Relaxed point defects in MgZn3O4 (Pmc21)

Each is one defect in a periodic cell, named by the atoms that it adds and removes. Nearby atoms may have rearranged, and its site needn't be the most stable one. Unless it was free, the lattice is the bulk crystal's, which may come from another functional.

O in place of one Zn atom (Mg24O97Zn71, charge -4), loosely relaxed in r2SCAN+rVV10:
192
Lattice="0 0 -10.3342 9.7194 0 -5.1671 0 -22.3957 0" pbc="T T T"
O 6.521 -3.753 -13.71
O 8.116 -0.946 -13.697
O 9.709 -20.583 -13.576
O 8.158 -6.626 -13.562
O 6.379 -20.536 -13.473
O 8.088 -17.757 -13.452
O 6.519 -9.418 -13.46
O 6.489 -14.955 -13.422
O 8.13 -12.168 -13.433
Mg 6.451 -1.87 -13.18
Zn 8.156 -4.66 -13.135
Mg 9.712 -1.896 -13.067
Mg 8.057 -21.507 -13.042
Zn 6.513 -7.474 -12.957
Zn 9.704 -18.775 -12.898
Mg 4.768 -21.485 -12.847
Zn 6.459 -18.709 -12.841
Zn 4.857 -15.887 -12.821
Zn 8.109 -15.911 -12.826
Zn 6.508 -13.075 -12.818
Zn 4.885 -10.267 -12.829
Zn 8.156 -10.265 -12.838
O 6.45 -1.842 -11.183
O 8.094 -21.446 -11.061
O 1.748 -4.724 -11.097
O 4.888 -4.669 -11.096
O 8.081 -4.685 -11.128
O 9.658 -1.824 -11.107
O 3.305 -7.495 -10.968
O 6.51 -7.481 -10.991
O 3.227 -1.817 -10.986
O 4.915 -21.456 -10.886
O 6.488 -18.676 -10.86
O 9.699 -18.699 -10.902
O 3.305 -18.592 -10.866
O 1.678 -10.304 -10.885
O 4.905 -10.288 -10.86
O 8.135 -10.272 -10.868
O 1.85 -21.234 -10.827
O 1.636 -15.909 -10.829
O 8.115 -15.874 -10.848
O 4.892 -15.834 -10.848
O 3.27 -13.095 -10.839
O 6.513 -13.07 -10.846
Zn 9.711 -3.726 -10.554
Zn 6.505 -3.695 -10.486
Mg 8.043 -0.957 -10.485
Zn 1.648 -6.467 -10.409
Zn 4.912 -6.468 -10.372
Zn 8.139 -6.472 -10.41
Zn 3.239 -3.737 -10.436
Mg 4.9 -0.987 -10.356
Mg 1.682 -0.786 -10.382
Mg 6.538 -20.582 -10.301
Mg 9.674 -20.598 -10.318
Zn 1.605 -17.833 -10.268
Zn 8.108 -17.763 -10.26
Zn 0.039 -9.351 -10.304
Zn 3.28 -9.296 -10.287
Zn 6.516 -9.269 -10.263
Mg 3.406 -20.441 -10.217
Zn 4.91 -17.705 -10.24
Zn 0.019 -14.981 -10.232
Zn 3.247 -14.964 -10.227
Zn 6.512 -14.927 -10.228
Zn 1.651 -12.137 -10.243
Zn 4.886 -12.128 -10.239
Zn 8.125 -12.108 -10.238
O 6.472 -3.708 -8.555
O 8.011 -0.852 -8.573
O 8.203 -6.549 -8.492
O 3.29 -3.75 -8.458
O 1.693 -6.597 -8.432
O 4.941 -6.549 -8.404
O 0.034 -3.734 -8.365
O 4.902 -0.966 -8.38
O 1.634 -0.923 -8.434
O 9.697 -20.56 -8.345
O 3.302 -20.521 -8.267
O 6.503 -20.547 -8.333
O 1.609 -17.76 -8.28
O 4.871 -17.72 -8.263
O 8.1 -17.741 -8.282
O 0.005 -14.95 -8.255
O 3.245 -14.948 -8.253
O 6.503 -14.935 -8.252
O 1.646 -12.152 -8.269
O 4.892 -12.141 -8.266
O 8.125 -12.135 -8.266
O 0.048 -9.388 -8.33
O 3.286 -9.357 -8.316
O 6.527 -9.3 -8.306
Zn 1.624 -4.654 -7.937
Mg 1.632 -21.476 -7.791
Zn 0.082 -7.456 -7.776
Zn 3.328 -7.419 -7.762
Zn 4.949 -4.629 -7.804
Mg 3.259 -1.898 -7.84
Mg 8.13 -21.558 -7.651
Mg 4.907 -21.533 -7.7
Zn 9.711 -18.751 -7.68
Zn 3.252 -18.689 -7.652
Zn 6.485 -18.736 -7.672
Zn 1.623 -15.91 -7.666
Zn 3.274 -13.064 -7.662
Zn 1.676 -10.247 -7.675
Zn 4.93 -10.214 -7.688
Zn 8.123 -10.213 -7.694
Zn 8.218 -4.439 -7.678
Mg 6.62 -1.946 -7.656
Mg 9.581 -1.881 -7.727
Zn 4.879 -15.872 -7.648
Zn 8.113 -15.901 -7.644
Zn 0.034 -13.075 -7.647
Zn 6.512 -13.057 -7.648
Zn 6.623 -7.273 -7.65
O 8.269 -2.739 -6.522
O 7.373 -5.293 -6.168
O 1.633 -4.696 -5.922
O 4.785 -4.607 -5.852
O 3.121 -1.823 -5.887
O 1.558 -21.455 -5.818
O 0.057 -7.487 -5.816
O 3.311 -7.47 -5.796
O 4.712 -21.388 -5.742
O 7.879 -21.333 -5.719
O 9.714 -18.755 -5.705
O 3.192 -18.645 -5.675
O 6.419 -18.627 -5.696
O 1.606 -15.875 -5.687
O 4.852 -15.853 -5.674
O 8.12 -15.913 -5.669
O 0.02 -13.072 -5.674
O 3.236 -13.106 -5.688
O 6.508 -13.118 -5.672
O 4.842 -10.378 -5.722
O 8.153 -10.353 -5.719
O 1.66 -10.274 -5.705
O 6.428 -7.712 -5.742
O 6.206 -1.673 -5.685
Zn 6.702 -3.635 -5.396
Mg 8.093 -1.048 -5.388
Zn 5.004 -6.433 -5.274
Zn 3.199 -3.692 -5.26
Mg 9.7 -20.787 -5.245
Zn 8.117 -6.659 -5.18
Zn 1.682 -6.49 -5.226
Mg 1.516 -0.966 -5.234
Mg 3.109 -20.538 -5.104
Mg 6.318 -20.515 -5.103
Zn 1.56 -17.753 -5.081
Zn 8.108 -17.834 -5.105
Zn 4.814 -17.732 -5.071
Zn 3.22 -14.957 -5.06
Zn 6.503 -14.986 -5.064
Zn 0.004 -14.932 -5.061
Zn 4.867 -12.197 -5.069
Zn 8.139 -12.181 -5.071
Zn 1.644 -12.113 -5.079
Zn 6.484 -9.479 -5.098
Zn 0.037 -9.286 -5.118
Zn 3.299 -9.281 -5.135
Mg 4.637 -0.865 -5.137
O 0.1 -3.719 -3.445
O 1.679 -6.579 -3.263
O 4.92 -6.572 -3.277
O 3.272 -3.734 -3.286
O 1.613 -0.999 -3.309
O 3.291 -9.36 -3.157
O 4.759 -0.902 -3.179
O 3.125 -20.582 -3.135
O 1.594 -17.737 -3.106
O 4.823 -17.742 -3.093
O 0.005 -14.938 -3.086
O 3.23 -14.948 -3.084
O 4.879 -12.171 -3.094
O 1.644 -12.148 -3.105
O 0.047 -9.359 -3.148
Zn 4.909 -4.655 -2.75
Zn 1.605 -4.64 -2.666
Zn 0.036 -7.405 -2.606
Zn 3.302 -7.417 -2.606
Mg 3.181 -1.91 -2.623
Zn 3.195 -18.756 -2.502
Zn 1.615 -15.899 -2.467
Zn 0.021 -13.058 -2.488
Zn 3.253 -13.074 -2.477
Zn 1.667 -10.238 -2.525
Mg 1.474 -21.652 -2.41
O 0.096 -0.536 -1.095
O 0.06 -7.541 -0.63
O 0.044 -13.114 -0.512

O in place of one Zn atom (Mg24O97Zn71, charge -1, atomic moments summing to 0.9 μB), loosely relaxed in r2SCAN+rVV10:
192
Lattice="0 0 -10.3342 9.7194 0 -5.1671 0 -22.3957 0" pbc="T T T"
Mg 9.706 -20.575 -15.485
Zn 9.706 -14.942 -15.462
O 8.11 -6.576 -13.565
O 6.468 -3.734 -13.563
O 9.715 -20.559 -13.507
O 6.456 -20.544 -13.485
O 8.085 -17.74 -13.492
O 6.468 -14.945 -13.489
O 9.709 -14.94 -13.489
O 8.097 -12.146 -13.508
O 6.485 -9.361 -13.524
O 8.097 -0.929 -13.522
Zn 8.114 -4.677 -13.021
Mg 4.848 -21.476 -12.871
Mg 8.087 -21.468 -12.899
Zn 6.462 -18.678 -12.88
Zn 9.701 -18.696 -12.89
Zn 4.844 -15.875 -12.881
Zn 8.09 -15.875 -12.881
Zn 6.478 -13.07 -12.895
Zn 9.718 -13.065 -12.892
Zn 4.865 -10.27 -12.904
Zn 8.108 -10.267 -12.906
Zn 6.495 -7.472 -12.94
Mg 6.492 -1.89 -12.929
O 1.75 -4.742 -11.068
O 6.483 -7.491 -10.968
O 4.866 -4.673 -10.972
O 8.054 -4.706 -10.997
O 6.488 -1.856 -10.964
O 3.271 -1.844 -10.952
O 4.868 -21.465 -10.896
O 8.092 -21.462 -10.922
O 1.688 -21.382 -10.892
O 6.474 -18.678 -10.899
O 9.707 -18.692 -10.904
O 3.25 -18.642 -10.91
O 1.608 -15.871 -10.903
O 4.857 -15.859 -10.908
O 8.09 -15.871 -10.905
O 3.241 -13.081 -10.921
O 6.479 -13.076 -10.921
O 9.718 -13.077 -10.919
O 1.631 -10.288 -10.939
O 4.865 -10.286 -10.932
O 8.108 -10.28 -10.933
O 3.255 -7.492 -10.95
Zn 1.616 -6.511 -10.378
Zn 4.874 -6.532 -10.358
Zn 8.114 -6.538 -10.371
Zn 3.219 -3.741 -10.368
Zn 6.491 -3.739 -10.358
Mg 9.709 -20.559 -10.293
Mg 3.283 -20.487 -10.288
Mg 6.489 -20.543 -10.3
Zn 1.606 -17.748 -10.311
Zn 4.868 -17.722 -10.3
Zn 8.096 -17.739 -10.303
Zn 3.23 -14.942 -10.3
Zn 6.475 -14.934 -10.291
Zn 9.706 -14.936 -10.293
Zn 1.62 -12.142 -10.32
Zn 4.857 -12.141 -10.311
Zn 8.098 -12.137 -10.315
Zn 0.012 -9.345 -10.328
Zn 3.245 -9.34 -10.327
Zn 6.485 -9.336 -10.335
Mg 4.891 -0.956 -10.318
Mg 1.768 -0.853 -10.262
Mg 8.099 -0.95 -10.331
O 0.011 -9.357 -8.355
O 3.255 -9.359 -8.354
O 6.491 -9.35 -8.361
O 1.649 -6.577 -8.405
O 4.887 -6.558 -8.382
O 8.127 -6.563 -8.406
O 3.279 -3.738 -8.392
O 6.5 -3.73 -8.388
O 8.08 -0.957 -8.368
O 6.483 -20.567 -8.33
O 9.712 -20.589 -8.316
O 3.25 -20.54 -8.318
O 1.604 -17.743 -8.326
O 4.857 -17.74 -8.321
O 8.095 -17.749 -8.323
O 3.229 -14.946 -8.325
O 6.476 -14.946 -8.32
O 9.711 -14.942 -8.321
O 1.619 -12.149 -8.346
O 4.861 -12.149 -8.339
O 8.098 -12.145 -8.342
O 1.645 -0.921 -8.327
O 4.857 -0.94 -8.346
O 0.017 -3.738 -8.057
Zn 0.021 -7.461 -7.774
Zn 3.265 -7.471 -7.766
Zn 6.519 -7.46 -7.761
Zn 1.634 -4.684 -7.845
Zn 4.895 -4.681 -7.785
Zn 8.169 -4.656 -7.8
Mg 0.004 -1.872 -7.772
Mg 9.717 -1.939 -7.816
Mg 1.621 -21.453 -7.71
Mg 4.86 -21.479 -7.709
Mg 8.094 -21.513 -7.685
Zn 3.232 -18.672 -7.709
Zn 6.475 -18.701 -7.72
Zn 9.706 -18.718 -7.715
Zn 1.608 -15.877 -7.714
Zn 4.852 -15.874 -7.714
Zn 8.095 -15.883 -7.711
Zn 3.24 -13.07 -7.729
Zn 6.482 -13.071 -7.726
Zn 9.718 -13.066 -7.725
Zn 1.632 -10.27 -7.742
Zn 4.878 -10.269 -7.738
Zn 8.109 -10.266 -7.74
Mg 3.249 -1.9 -7.744
Mg 6.479 -1.891 -7.749
O 7.934 -4.785 -5.905
O 3.239 -13.078 -5.756
O 6.478 -13.081 -5.752
O 1.631 -10.28 -5.768
O 4.869 -10.29 -5.766
O 8.111 -10.289 -5.767
O 0.022 -7.486 -5.801
O 3.275 -7.492 -5.794
O 6.495 -7.506 -5.791
O 1.684 -4.709 -5.822
O 4.865 -4.673 -5.806
O 9.386 -2.477 -5.837
O 3.242 -1.857 -5.785
O 0.001 -1.801 -5.788
O 6.431 -1.835 -5.783
O 1.613 -21.457 -5.742
O 4.831 -21.46 -5.734
O 8.024 -21.423 -5.716
O 3.22 -18.675 -5.73
O 6.452 -18.661 -5.74
O 9.706 -18.69 -5.734
O 1.605 -15.87 -5.74
O 4.845 -15.862 -5.741
O 8.088 -15.873 -5.738
Zn 0.011 -3.746 -5.4
Zn 1.62 -12.137 -5.154
Zn 0.01 -9.333 -5.168
Zn 3.253 -9.338 -5.164
Zn 6.49 -9.348 -5.164
Zn 1.65 -6.542 -5.196
Zn 4.894 -6.53 -5.196
Zn 8.137 -6.529 -5.204
Zn 3.25 -3.742 -5.192
Zn 6.518 -3.723 -5.211
Mg 1.625 -0.952 -5.171
Mg 3.22 -20.538 -5.127
Mg 6.433 -20.517 -5.122
Zn 1.598 -17.738 -5.138
Zn 4.836 -17.728 -5.139
Zn 8.088 -17.748 -5.141
Zn 3.224 -14.936 -5.133
Zn 6.469 -14.942 -5.127
Zn 4.857 -12.143 -5.143
Zn 8.099 -12.144 -5.147
Mg 8.053 -0.959 -5.149
Mg 4.837 -0.942 -5.14
O 0.015 -3.764 -3.384
O 3.226 -20.564 -3.158
O 1.598 -17.748 -3.157
O 4.841 -17.739 -3.159
O 3.223 -14.945 -3.158
O 1.618 -12.148 -3.18
O 4.856 -12.149 -3.171
O 0.01 -9.357 -3.195
O 3.25 -9.349 -3.189
O 1.635 -6.563 -3.227
O 4.87 -6.556 -3.217
O 3.246 -3.74 -3.216
O 1.648 -0.967 -3.215
O 4.866 -0.937 -3.166
Zn 3.221 -18.695 -2.554
Zn 3.236 -13.07 -2.559
Zn 1.63 -10.269 -2.578
Zn 0.018 -7.469 -2.6
Zn 3.248 -7.462 -2.586
Zn 1.574 -4.659 -2.642
Zn 4.862 -4.679 -2.617
Mg 3.248 -1.894 -2.591
Mg 1.612 -21.518 -2.529
Zn 1.607 -15.882 -2.542
O 0.093 -1.032 -0.842
O -0.001 -13.081 -0.586
O 0.019 -7.506 -0.628

O in place of one Zn atom (Mg24O97Zn71, charge -3, atomic moments summing to 0.9 μB), loosely relaxed in r2SCAN+rVV10:
192
Lattice="0 0 -10.3342 9.7194 0 -5.1671 0 -22.3957 0" pbc="T T T"
O 8.147 -6.61 -13.566
O 6.499 -3.735 -13.646
O 8.092 -0.939 -13.621
O 9.708 -20.571 -13.538
O 6.403 -20.536 -13.472
O 8.09 -17.75 -13.455
O 8.122 -12.155 -13.46
O 6.507 -9.386 -13.486
O 6.484 -14.95 -13.44
Zn 8.145 -4.661 -13.115
Mg 6.451 -1.875 -13.069
Mg 8.063 -21.492 -12.983
Mg 9.712 -1.883 -13.024
Zn 9.709 -18.743 -12.885
Zn 4.88 -10.265 -12.868
Zn 8.135 -10.258 -12.867
Zn 6.515 -7.462 -12.94
Mg 4.795 -21.479 -12.844
Zn 6.463 -18.696 -12.844
Zn 4.855 -15.88 -12.837
Zn 8.108 -15.894 -12.842
Zn 6.502 -13.069 -12.846
O 1.756 -4.738 -11.089
O 8.083 -4.689 -11.098
O 6.46 -1.848 -11.096
O 9.67 -1.814 -11.06
O 8.084 -21.444 -11.006
O 3.301 -7.507 -10.971
O 6.515 -7.483 -10.972
O 4.9 -4.667 -11.045
O 3.251 -1.83 -10.968
O 4.887 -21.454 -10.877
O 1.754 -21.316 -10.854
O 6.484 -18.673 -10.865
O 9.708 -18.695 -10.892
O 3.275 -18.623 -10.875
O 1.629 -15.893 -10.854
O 8.113 -15.874 -10.865
O 4.882 -15.845 -10.863
O 3.266 -13.089 -10.874
O 6.509 -13.077 -10.874
O 1.664 -10.3 -10.913
O 4.901 -10.294 -10.898
O 8.136 -10.282 -10.896
Zn 1.65 -6.483 -10.402
Zn 4.898 -6.49 -10.376
Zn 8.143 -6.48 -10.383
Zn 3.234 -3.747 -10.416
Zn 6.518 -3.713 -10.432
Mg 8.055 -0.951 -10.433
Mg 6.51 -20.563 -10.291
Mg 9.678 -20.581 -10.297
Zn 1.603 -17.795 -10.275
Zn 8.109 -17.755 -10.266
Zn 4.886 -17.717 -10.261
Zn 0.012 -14.958 -10.251
Zn 3.243 -14.952 -10.25
Zn 1.648 -12.136 -10.273
Zn 4.885 -12.135 -10.272
Zn 8.121 -12.122 -10.263
Zn 0.036 -9.35 -10.309
Zn 3.276 -9.319 -10.313
Zn 6.515 -9.3 -10.304
Mg 4.896 -0.979 -10.333
Mg 1.687 -0.861 -10.336
Mg 3.328 -20.477 -10.246
Zn 6.505 -14.932 -10.246
O 6.505 -3.71 -8.482
O 8.037 -0.877 -8.511
O 1.678 -6.593 -8.424
O 4.928 -6.55 -8.402
O 8.183 -6.523 -8.444
O 3.296 -3.749 -8.435
O 4.898 -0.954 -8.36
O 1.643 -0.92 -8.383
O 6.485 -20.551 -8.323
O 9.699 -20.577 -8.318
O 3.271 -20.529 -8.288
O 1.61 -17.75 -8.29
O 4.866 -17.727 -8.281
O 8.099 -17.747 -8.286
O 0.003 -14.943 -8.277
O 3.245 -14.944 -8.275
O 6.496 -14.941 -8.271
O 1.642 -12.148 -8.3
O 4.884 -12.148 -8.299
O 8.119 -12.141 -8.292
O 0.036 -9.374 -8.337
O 3.278 -9.358 -8.342
O 6.514 -9.324 -8.337
O 0.028 -3.722 -8.296
Zn 1.624 -4.658 -7.922
Zn 0.062 -7.454 -7.765
Zn 3.311 -7.436 -7.777
Zn 4.944 -4.644 -7.796
Mg 3.265 -1.902 -7.805
Mg 9.641 -1.905 -7.788
Mg 1.623 -21.471 -7.749
Mg 4.878 -21.514 -7.699
Mg 8.101 -21.539 -7.664
Zn 3.246 -18.686 -7.674
Zn 6.478 -18.722 -7.677
Zn 9.711 -18.742 -7.682
Zn 1.622 -15.892 -7.682
Zn 4.872 -15.873 -7.664
Zn 8.111 -15.894 -7.662
Zn 0.026 -13.066 -7.681
Zn 3.262 -13.062 -7.682
Zn 6.503 -13.062 -7.675
Zn 1.664 -10.251 -7.707
Zn 4.906 -10.238 -7.719
Zn 8.116 -10.236 -7.707
Zn 6.59 -7.363 -7.73
Zn 8.239 -4.493 -7.692
Mg 6.591 -1.923 -7.67
O 8.411 -2.767 -6.433
O 7.513 -5.122 -6.05
O 1.645 -4.702 -5.905
O 3.149 -1.834 -5.851
O 1.57 -21.448 -5.779
O 6.466 -7.628 -5.785
O 0.046 -7.491 -5.802
O 3.31 -7.479 -5.808
O 4.798 -4.624 -5.836
O 4.747 -21.404 -5.732
O 7.936 -21.377 -5.716
O 3.205 -18.653 -5.695
O 9.71 -18.727 -5.704
O 6.433 -18.64 -5.7
O 1.613 -15.868 -5.705
O 4.855 -15.858 -5.69
O 8.114 -15.896 -5.687
O 0.021 -13.071 -5.706
O 3.249 -13.092 -5.711
O 6.507 -13.105 -5.702
O 1.657 -10.276 -5.735
O 4.863 -10.344 -5.749
O 8.134 -10.32 -5.734
O 6.242 -1.719 -5.708
Zn 0.003 -3.731 -5.394
Zn 4.971 -6.458 -5.256
Zn 6.585 -3.632 -5.314
Mg 8.068 -1.039 -5.291
Mg 9.688 -20.685 -5.19
Zn 3.291 -9.3 -5.158
Zn 8.143 -6.639 -5.19
Zn 1.68 -6.508 -5.23
Zn 3.201 -3.711 -5.236
Mg 1.545 -0.961 -5.222
Mg 3.143 -20.53 -5.107
Mg 6.363 -20.521 -5.107
Zn 8.099 -17.797 -5.106
Zn 1.581 -17.741 -5.098
Zn 4.823 -17.733 -5.082
Zn 6.495 -14.967 -5.081
Zn 0.004 -14.931 -5.085
Zn 3.228 -14.945 -5.082
Zn 4.878 -12.171 -5.102
Zn 8.125 -12.157 -5.097
Zn 1.645 -12.119 -5.11
Zn 6.482 -9.411 -5.122
Zn 0.034 -9.307 -5.134
Mg 4.678 -0.882 -5.127
O 0.091 -3.743 -3.437
O 1.676 -6.583 -3.266
O 4.915 -6.563 -3.264
O 3.271 -3.73 -3.264
O 1.628 -0.974 -3.289
O 0.031 -9.36 -3.164
O 3.282 -9.356 -3.183
O 4.785 -0.906 -3.165
O 3.16 -20.573 -3.137
O 1.594 -17.742 -3.119
O 4.829 -17.741 -3.104
O 0.003 -14.938 -3.11
O 3.231 -14.945 -3.108
O 4.878 -12.162 -3.128
O 1.64 -12.144 -3.136
Zn 1.612 -4.656 -2.655
Zn 4.893 -4.661 -2.693
Zn 1.661 -10.241 -2.554
Zn 0.039 -7.422 -2.615
Zn 3.297 -7.431 -2.608
Mg 3.194 -1.904 -2.604
Mg 1.537 -21.6 -2.464
Zn 3.204 -18.732 -2.516
Zn 1.616 -15.891 -2.496
Zn 0.022 -13.058 -2.516
Zn 3.252 -13.066 -2.513
O 0.075 -0.842 -0.982
O 0.059 -7.534 -0.639
O 0.03 -13.094 -0.54

Mg in place of one O atom (Mg25O95Zn72, charge +2), loosely relaxed in r2SCAN+rVV10:
192
Lattice="0 0 -10.3342 9.7194 0 -5.1671 0 -22.3957 0" pbc="T T T"
Zn 9.664 -9.328 -15.451
O 6.48 -20.554 -13.572
O 8.101 -17.725 -13.586
O 6.49 -14.918 -13.57
O 7.947 -6.482 -13.556
O 8.212 -12.13 -13.489
O 6.518 -9.377 -13.458
O 9.714 -3.763 -13.521
O 6.445 -3.722 -13.539
O 8.099 -0.955 -13.545
Mg 8.098 -21.463 -12.95
Zn 6.479 -18.676 -12.977
Zn 9.712 -18.688 -12.976
Zn 8.104 -15.872 -12.962
Zn 9.51 -7.325 -13.005
Zn 6.539 -13.079 -12.935
Zn 6.408 -7.507 -12.883
Zn 8.056 -4.604 -12.914
Mg 6.47 -1.849 -12.94
Zn 4.908 -10.335 -12.827
Zn 8.155 -10.286 -12.833
O 1.621 -21.476 -10.973
O 4.864 -21.477 -10.972
O 8.102 -21.473 -10.975
O 3.245 -18.681 -10.998
O 6.49 -18.68 -10.997
O 1.614 -15.875 -11.008
O 4.872 -15.876 -11.013
O 8.1 -15.852 -10.991
O 3.24 -13.109 -10.951
O 6.473 -13.062 -10.961
O 4.872 -4.677 -10.963
O 3.244 -1.87 -10.959
O 6.49 -1.873 -10.966
O 4.862 -10.298 -10.857
O 8.117 -10.287 -10.865
O 6.531 -7.521 -10.919
O 1.618 -4.692 -10.891
O 8.12 -4.722 -10.94
O 3.258 -7.467 -10.825
O 1.625 -10.399 -10.549
Mg 3.243 -20.539 -10.379
Mg 6.483 -20.536 -10.378
Zn 1.618 -17.759 -10.406
Zn 4.871 -17.753 -10.404
Zn 8.107 -17.737 -10.402
Zn 3.253 -15.024 -10.37
Zn 6.475 -14.96 -10.373
Zn 4.943 -6.513 -10.366
Zn 6.496 -3.724 -10.353
Mg 1.622 -0.939 -10.353
Mg 4.867 -0.94 -10.354
Mg 8.105 -0.933 -10.353
Zn 4.852 -12.203 -10.296
Zn 8.113 -12.209 -10.34
Zn 6.486 -9.381 -10.265
Zn 3.303 -9.325 -10.278
Zn 8.142 -6.568 -10.322
Zn 1.621 -6.522 -10.26
Zn 3.256 -3.717 -10.342
Zn 9.712 -3.707 -10.334
Zn 1.615 -12.489 -10.117
Zn 9.668 -9.459 -10.074
O -0.001 -20.563 -8.406
O 3.241 -20.564 -8.407
O 6.479 -20.555 -8.405
O 1.618 -17.754 -8.427
O 4.855 -17.728 -8.422
O 8.093 -17.73 -8.422
O 0.008 -14.919 -8.401
O 3.219 -14.924 -8.398
O 6.457 -14.916 -8.404
O 9.712 -14.925 -8.424
O 8.075 -12.154 -8.363
Mg 1.621 -10.59 -8.368
O 8.16 -6.58 -8.353
O 5.01 -6.483 -8.385
O 3.24 -3.765 -8.353
O 6.509 -3.725 -8.373
O 1.621 -0.957 -8.377
O 4.862 -0.956 -8.378
O 8.108 -0.942 -8.378
O 4.741 -12.129 -8.323
O 6.444 -9.375 -8.29
O 0.116 -9.302 -8.228
O 3.126 -9.305 -8.225
O 1.617 -6.624 -8.248
Mg 1.62 -21.466 -7.782
Mg 4.861 -21.464 -7.782
Mg 8.101 -21.455 -7.781
Zn 3.244 -18.69 -7.812
Zn 6.474 -18.679 -7.808
Zn 9.711 -18.678 -7.81
Zn 1.612 -15.913 -7.803
Zn 4.845 -15.876 -7.798
Zn 8.083 -15.872 -7.822
Zn 0.207 -13.057 -7.835
Zn 3.032 -13.061 -7.831
Zn 6.415 -13.077 -7.769
Zn 9.706 -13.1 -7.76
Zn 3.442 -7.323 -7.833
Zn 8.111 -4.674 -7.78
Mg 0.001 -1.868 -7.774
Mg 3.241 -1.869 -7.775
Mg 6.491 -1.851 -7.773
Zn 4.81 -10.287 -7.66
Zn 8.054 -10.338 -7.671
Zn 6.553 -7.505 -7.719
Zn 1.615 -4.664 -7.738
Zn 4.897 -4.604 -7.74
Zn 1.623 -8.593 -6.802
O 0.038 -13.04 -5.852
O 1.621 -21.475 -5.806
O 4.859 -21.474 -5.807
O 8.096 -21.476 -5.805
O 0.002 -18.678 -5.829
O 3.239 -18.675 -5.832
O 6.47 -18.677 -5.828
O 9.714 -18.685 -5.829
O 1.614 -15.866 -5.833
O 4.847 -15.851 -5.826
O 8.075 -15.878 -5.845
O 6.48 -13.06 -5.792
O 9.713 -13.109 -5.791
O 3.2 -13.045 -5.849
O 0.098 -7.578 -5.788
O 3.151 -7.576 -5.786
O 6.436 -7.516 -5.752
O 1.618 -4.681 -5.764
O 4.838 -4.72 -5.767
O 8.085 -4.675 -5.8
O 0.002 -1.869 -5.8
O 3.242 -1.868 -5.801
O 6.474 -1.871 -5.799
O 4.847 -10.289 -5.694
O 8.1 -10.295 -5.697
O 1.626 -10.229 -5.743
O 9.708 -7.471 -5.659
Mg 0.002 -20.535 -5.211
Mg 3.24 -20.533 -5.212
Mg 6.476 -20.535 -5.211
Zn 8.094 -17.754 -5.233
Zn 1.62 -17.744 -5.228
Zn 4.854 -17.733 -5.233
Zn 6.472 -14.959 -5.207
Zn 9.693 -15.023 -5.207
Zn 0.003 -14.938 -5.234
Zn 3.223 -14.94 -5.229
Zn 4.84 -12.21 -5.163
Zn 8.03 -6.51 -5.201
Zn 3.242 -3.706 -5.167
Zn 6.464 -3.72 -5.184
Zn 9.701 -3.717 -5.174
Mg 1.622 -0.936 -5.185
Mg 4.858 -0.933 -5.186
Mg 8.096 -0.939 -5.186
Zn 8.102 -12.2 -5.128
Zn 1.62 -12.143 -5.133
Zn 6.475 -9.377 -5.102
Zn 4.824 -6.566 -5.149
Zn 1.624 -6.451 -5.032
Zn 3.3 -9.456 -4.901
O 4.86 -17.728 -3.253
O 3.231 -14.924 -3.254
O 0.001 -20.554 -3.238
O 3.24 -20.555 -3.24
O 1.617 -17.739 -3.25
O 4.878 -12.154 -3.184
O 1.618 -12.118 -3.161
O 4.805 -6.577 -3.181
O 0.011 -3.743 -3.189
O 3.222 -3.744 -3.188
O 1.62 -0.948 -3.209
O 4.852 -0.942 -3.211
O 1.622 -6.554 -3.102
O 0.032 -9.389 -2.971
O 3.211 -9.389 -2.966
Zn 1.612 -15.883 -2.655
Zn 4.859 -15.87 -2.655
Mg 1.62 -21.459 -2.615
Mg 4.859 -21.456 -2.614
Zn 3.243 -18.68 -2.646
Zn 3.246 -13.101 -2.585
Zn 4.842 -4.671 -2.608
Mg 0.002 -1.86 -2.601
Mg 3.239 -1.86 -2.6
Zn 0.021 -7.48 -2.473
Zn 3.226 -7.478 -2.473
Zn 1.615 -4.646 -2.533
Zn 1.621 -10.38 -2.288
O 0 -1.87 -0.625
Mg -0.001 -20.542 -0.043
